Relaxed structures: Cmcm ScGe2(010) on I4/mmm Ba2SnO4(001)

5 cells of ScGe2(010) on 4 of Ba2SnO4(001), with [201] along [010]; the film is strained by −1.9% and −4.2% in the plane and +3.1% along its normal. The learned potential PET-MAD placed the film on the substrate, for up to three pairs of terminations. DFT then relaxed up to 6 Å on each side of the interface, with the rest of the substrate held and the rest of the film rigid, and the same atoms of each slab alone.

The interface (24 Ba, 40 Ge, 48 O, 20 Sc and 12 Sn atoms), relaxed in r2SCAN+rVV10:
144
Lattice="8.2876 0 0 0 8.2876 0 0 0 46.08" pbc="T T F"
O 4.139 0.004 6.59
O 8.283 0.004 6.59
O 4.139 4.147 6.59
O 8.283 4.147 6.59
Ba 2.072 2.072 6.688
Ba 6.216 2.072 6.688
Ba 2.072 6.216 6.688
Ba 6.216 6.216 6.688
O 2.069 0.001 8.632
Sn 4.14 0.001 8.63
O 6.213 0.001 8.632
Sn 8.284 0.001 8.63
O 4.142 2.074 8.633
O 8.286 2.074 8.633
O 2.069 4.144 8.632
Sn 4.14 4.145 8.63
O 6.213 4.144 8.632
Sn 8.284 4.145 8.63
O 4.142 6.217 8.633
O 8.286 6.217 8.633
Ba 2.067 2.071 10.575
Ba 6.211 2.071 10.575
Ba 2.067 6.215 10.575
Ba 6.211 6.215 10.575
O -0.001 0.005 10.699
O 4.143 0.005 10.699
O -0.001 4.149 10.699
O 4.143 4.149 10.699
O 2.072 2.072 13.195
O 6.216 2.072 13.195
O 2.072 6.216 13.195
O 6.216 6.216 13.195
Ba 0 0 13.32
Ba 4.144 0 13.32
Ba 0 4.144 13.32
Ba 4.144 4.144 13.32
O 2.072 0 15.266
O 6.216 0 15.266
O 0 2.072 15.266
Sn 2.072 2.072 15.266
O 4.144 2.072 15.266
Sn 6.216 2.072 15.266
O 2.072 4.144 15.266
O 6.216 4.144 15.266
O 0 6.216 15.266
Sn 2.072 6.216 15.266
O 4.144 6.216 15.266
Sn 6.216 6.216 15.266
Ba 0 0 17.212
Ba 4.144 0 17.212
Ba 0 4.144 17.212
Ba 4.144 4.144 17.212
O 2.072 2.072 17.337
O 6.216 2.072 17.337
O 2.072 6.216 17.337
O 6.216 6.216 17.337
O 0.184 0.033 19.705
O 3.962 4.106 19.705
O 4.022 0.025 19.995
Ba 2.072 2.072 19.991
Ba 6.215 2.073 19.983
O 0.119 4.123 19.995
Ba 2.072 6.215 20.003
Ba 6.217 6.215 20.026
O 6.313 0.054 21.726
O 6.118 4.09 21.729
Sn 4.133 4.154 21.707
Sn 0.01 8.278 21.707
O 4.178 6.12 21.94
O 8.252 6.312 21.945
O 0.051 1.948 22.086
O 4.091 2.197 22.092
Sn 8.239 4.179 22.11
Sn 4.193 8.252 22.108
O 2.212 4.148 22.293
O 1.93 8.285 22.297
Ba 2.07 2.071 23.867
Ba 6.215 2.074 23.896
Ba 2.073 6.216 24.045
Ba 6.217 6.218 24.338
O 7.327 0.256 25.263
O 5.108 3.897 25.264
O 0.185 5.44 25.517
O 3.958 7.002 25.516
Sc 7.162 0.338 27.124
Sc 5.272 3.814 27.125
Sc 0.379 5.348 27.338
Sc 3.767 7.093 27.337
Sc 2.073 2.077 27.79
Ge 4.636 1.303 28.037
Ge 7.798 2.85 28.038
Ge 6.216 6.22 28.144
Ge 2.883 4.591 28.157
Ge 1.263 7.85 28.158
Ge 0.357 1.224 29.816
Ge 3.789 2.929 29.815
Ge 7.033 4.525 29.762
Ge 5.401 7.916 29.762
Ge 2.073 6.22 29.892
Sc 2.91 0.43 30.571
Sc 6.217 2.077 30.603
Sc 1.236 3.723 30.571
Sc 4.578 5.404 30.574
Sc 7.856 7.037 30.574
Ge 7.043 0.417 32.827
Ge 4.562 1.247 32.779
Ge 2.071 2.075 32.827
Ge 7.877 2.905 32.779
Ge 5.386 3.732 32.827
Ge 2.905 4.562 32.779
Ge 0.413 5.39 32.827
Ge 6.22 6.22 32.779
Ge 3.728 7.047 32.827
Ge 1.247 7.877 32.779
Sc 0.414 1.251 35.035
Sc 3.729 2.908 35.035
Sc 7.044 4.566 35.035
Sc 2.072 6.223 35.035
Sc 5.387 7.881 35.035
Ge 2.899 0.422 35.821
Ge 6.214 2.08 35.821
Ge 1.242 3.737 35.821
Ge 4.557 5.395 35.821
Ge 7.872 7.052 35.821
Ge 7.046 0.426 37.494
Ge 2.073 2.083 37.494
Ge 5.388 3.741 37.494
Ge 0.416 5.398 37.494
Ge 3.731 7.056 37.494
Sc 4.559 1.253 38.232
Sc 7.874 2.91 38.232
Sc 2.902 4.568 38.232
Sc 6.217 6.225 38.232
Sc 1.244 7.883 38.232
Ge 2.901 0.425 40.537
Ge 6.216 2.083 40.537
Ge 1.243 3.74 40.537
Ge 4.558 5.398 40.537
Ge 7.873 7.055 40.537
Ge 0.415 1.257 40.55
Ge 3.73 2.914 40.55
Ge 7.045 4.572 40.55
Ge 2.072 6.23 40.55
Ge 5.387 7.887 40.55

The strained slab of Cmcm ScGe2(010) alone (40 Ge and 20 Sc atoms), relaxed in r2SCAN+rVV10:
60
Lattice="8.2876 0 0 0 8.2876 0 0 0 25.92" pbc="T T F"
Sc 7.059 0.411 6.504
Sc 2.086 2.068 6.505
Sc 5.402 3.726 6.504
Sc 0.429 5.383 6.505
Sc 3.744 7.041 6.505
Ge 4.573 1.24 6.919
Ge 7.888 2.897 6.92
Ge 2.915 4.555 6.92
Ge 6.23 6.212 6.919
Ge 1.258 7.87 6.92
Ge 0.429 1.24 8.704
Ge 3.744 2.897 8.704
Ge 7.059 4.555 8.704
Ge 2.087 6.212 8.704
Ge 5.402 7.87 8.703
Sc 2.916 0.411 9.451
Sc 6.23 2.068 9.451
Sc 1.258 3.726 9.451
Sc 4.573 5.383 9.452
Sc 7.888 7.041 9.451
Ge 4.576 1.239 11.633
Ge 7.891 2.896 11.633
Ge 2.918 4.554 11.633
Ge 6.233 6.211 11.633
Ge 1.261 7.869 11.633
Ge 7.057 0.408 11.681
Ge 2.084 2.066 11.681
Ge 5.399 3.724 11.681
Ge 0.427 5.381 11.681
Ge 3.742 7.039 11.681
Sc 0.428 1.242 13.889
Sc 3.743 2.9 13.889
Sc 7.058 4.557 13.889
Sc 2.085 6.215 13.889
Sc 5.4 7.872 13.889
Ge 2.913 0.414 14.675
Ge 6.228 2.071 14.675
Ge 1.255 3.729 14.675
Ge 4.57 5.386 14.675
Ge 7.885 7.044 14.675
Ge 7.06 0.417 16.348
Ge 2.087 2.075 16.348
Ge 5.402 3.732 16.348
Ge 0.43 5.39 16.348
Ge 3.745 7.047 16.348
Sc 4.573 1.244 17.086
Sc 7.888 2.902 17.086
Sc 2.915 4.559 17.086
Sc 6.23 6.217 17.086
Sc 1.258 7.874 17.086
Ge 2.914 0.416 19.392
Ge 0.428 1.248 19.405
Ge 6.229 2.074 19.392
Ge 3.744 2.906 19.405
Ge 1.257 3.732 19.392
Ge 7.059 4.564 19.405
Ge 4.572 5.389 19.392
Ge 2.086 6.221 19.405
Ge 7.887 7.047 19.392
Ge 5.401 7.879 19.405

The interface (24 Ba, 40 Ge, 48 O, 20 Sc and 12 Sn atoms), relaxed in r2SCAN+rVV10:
144
Lattice="8.2876 0 0 0 8.2876 0 0 0 48" pbc="T T F"
O 4.139 0.004 7.346
O 8.283 0.004 7.346
O 4.139 4.147 7.346
O 8.283 4.147 7.346
Ba 2.072 2.072 7.444
Ba 6.216 2.072 7.444
Ba 2.072 6.216 7.444
Ba 6.216 6.216 7.444
O 2.069 0.001 9.388
Sn 4.14 0.001 9.385
O 6.213 0.001 9.388
Sn 8.284 0.001 9.385
O 4.142 2.074 9.388
O 8.286 2.074 9.388
O 2.069 4.144 9.388
Sn 4.14 4.145 9.385
O 6.213 4.144 9.388
Sn 8.284 4.145 9.385
O 4.142 6.217 9.388
O 8.286 6.217 9.388
Ba 2.067 2.071 11.33
Ba 6.211 2.071 11.33
Ba 2.067 6.215 11.33
Ba 6.211 6.215 11.33
O -0.001 0.005 11.454
O 4.143 0.005 11.454
O -0.001 4.149 11.454
O 4.143 4.149 11.454
O 2.072 2.072 13.951
O 6.216 2.072 13.951
O 2.072 6.216 13.951
O 6.216 6.216 13.951
Ba 0 0 14.075
Ba 4.144 0 14.075
Ba 0 4.144 14.075
Ba 4.144 4.144 14.075
O 2.072 0 16.021
O 6.216 0 16.021
O 0 2.072 16.021
Sn 2.072 2.072 16.021
O 4.144 2.072 16.021
Sn 6.216 2.072 16.021
O 2.072 4.144 16.021
O 6.216 4.144 16.021
O 0 6.216 16.021
Sn 2.072 6.216 16.021
O 4.144 6.216 16.021
Sn 6.216 6.216 16.021
Ba 0 0 17.968
Ba 4.144 0 17.968
Ba 0 4.144 17.968
Ba 4.144 4.144 17.968
O 2.072 2.072 18.092
O 6.216 2.072 18.092
O 2.072 6.216 18.092
O 6.216 6.216 18.092
O 0.006 8.286 20.55
O 4.144 0.002 20.623
O 0 4.146 20.63
O 4.149 4.142 20.55
Ba 2.071 2.071 20.728
Ba 6.219 2.072 20.728
Ba 2.071 6.217 20.728
Ba 6.22 6.216 20.728
Sn 0.002 0 22.608
Sn 4.146 4.144 22.607
O 2.041 0.014 22.673
Sn 4.146 0 22.672
O 8.275 2.038 22.673
O 4.159 2.107 22.678
Sn 0.002 4.144 22.682
O 2.109 4.129 22.678
O 6.183 4.16 22.684
O 0.017 6.25 22.678
O 4.133 6.181 22.673
O 6.252 8.275 22.666
O 4.153 8.285 24.637
Ba 2.078 2.072 24.69
Ba 6.216 2.073 24.692
O 0.009 4.141 24.651
Ba 2.072 6.212 24.692
Ba 6.209 6.222 24.689
O 0 0.002 24.84
O 4.144 4.146 24.864
Ge 0.003 0.001 26.747
Ge 4.146 4.147 26.772
Ge 5.946 0.445 27.8
Ge 3.727 1.772 27.799
Ge 4.571 6.521 27.799
Ge 2.351 7.849 27.797
Ge 0.575 2.43 27.921
Ge 6.593 3.58 27.934
Ge 1.712 4.716 27.937
Ge 7.73 5.863 27.915
Sc 1.72 0.901 30.139
Sc 6.592 7.394 30.139
Sc 5.053 2.439 30.154
Sc 0.012 4.148 30.189
Sc 3.257 5.853 30.158
Ge 7.492 1.629 30.938
Ge 2.547 3.341 30.928
Ge 5.764 4.952 30.926
Ge 0.819 6.665 30.938
Ge 4.156 0.003 30.966
Ge 0.012 0.003 32.612
Ge 3.327 1.661 32.612
Ge 6.642 3.318 32.612
Ge 1.669 4.976 32.612
Ge 4.984 6.633 32.612
Sc 5.814 0.831 33.399
Sc 0.841 2.488 33.399
Sc 4.156 4.146 33.399
Sc 7.471 5.803 33.399
Sc 2.498 7.461 33.399
Ge 7.474 1.656 35.607
Ge 2.501 3.313 35.607
Ge 5.816 4.971 35.607
Ge 0.844 6.628 35.607
Ge 4.159 8.286 35.607
Ge 1.667 0.826 35.656
Ge 4.982 2.483 35.656
Ge 0.01 4.141 35.656
Ge 3.325 5.798 35.656
Ge 6.64 7.456 35.656
Sc 0.009 0 37.839
Sc 3.324 1.658 37.839
Sc 6.639 3.315 37.839
Sc 1.666 4.973 37.839
Sc 4.981 6.631 37.839
Ge 5.81 0.83 38.631
Ge 0.837 2.488 38.631
Ge 4.152 4.145 38.631
Ge 7.467 5.803 38.631
Ge 2.495 7.46 38.631
Ge 1.667 0.832 40.421
Ge 4.982 2.489 40.421
Ge 0.01 4.147 40.421
Ge 3.325 5.804 40.421
Ge 6.64 7.462 40.421
Sc 4.153 0.003 40.765
Sc 7.468 1.661 40.765
Sc 2.495 3.318 40.765
Sc 5.81 4.976 40.765
Sc 0.838 6.633 40.765

The strained slab of Cmcm ScGe2(010) alone (40 Ge and 20 Sc atoms), relaxed in r2SCAN+rVV10:
60
Lattice="8.2876 0 0 0 8.2876 0 0 0 25.92" pbc="T T F"
Ge 0.02 0.006 6.548
Ge 5.821 0.835 6.541
Ge 3.336 1.663 6.549
Ge 0.848 2.493 6.539
Ge 6.65 3.321 6.549
Ge 4.164 4.149 6.543
Ge 1.677 4.978 6.547
Ge 7.478 5.808 6.542
Ge 4.992 6.636 6.549
Ge 2.506 7.464 6.538
Sc 1.677 0.834 8.813
Sc 4.993 2.491 8.815
Sc 0.02 4.149 8.814
Sc 3.335 5.807 8.814
Sc 6.65 7.465 8.815
Ge 4.163 0.005 9.569
Ge 7.479 1.663 9.569
Ge 2.506 3.32 9.569
Ge 5.821 4.978 9.569
Ge 0.849 6.635 9.569
Ge 0.019 0.006 11.247
Ge 3.334 1.663 11.247
Ge 6.649 3.321 11.247
Ge 1.677 4.979 11.247
Ge 4.992 6.636 11.247
Sc 5.821 0.834 12.033
Sc 0.848 2.491 12.033
Sc 4.163 4.149 12.033
Sc 7.478 5.806 12.033
Sc 2.506 7.464 12.033
Ge 4.166 0.001 14.241
Ge 7.481 1.659 14.241
Ge 2.509 3.316 14.241
Ge 5.824 4.973 14.241
Ge 0.851 6.631 14.241
Ge 1.675 0.828 14.29
Ge 4.99 2.486 14.29
Ge 0.017 4.143 14.29
Ge 3.332 5.801 14.29
Ge 6.647 7.459 14.29
Sc 0.016 0.003 16.473
Sc 3.331 1.661 16.473
Sc 6.646 3.318 16.473
Sc 1.673 4.976 16.473
Sc 4.988 6.633 16.473
Ge 5.817 0.833 17.265
Ge 0.844 2.49 17.265
Ge 4.16 4.148 17.265
Ge 7.474 5.805 17.265
Ge 2.502 7.463 17.265
Ge 1.675 0.835 19.056
Ge 4.989 2.492 19.056
Ge 0.017 4.15 19.056
Ge 3.332 5.807 19.056
Ge 6.647 7.465 19.056
Sc 4.16 0.006 19.399
Sc 7.475 1.664 19.399
Sc 2.502 3.321 19.399
Sc 5.817 4.979 19.399
Sc 0.845 6.636 19.399
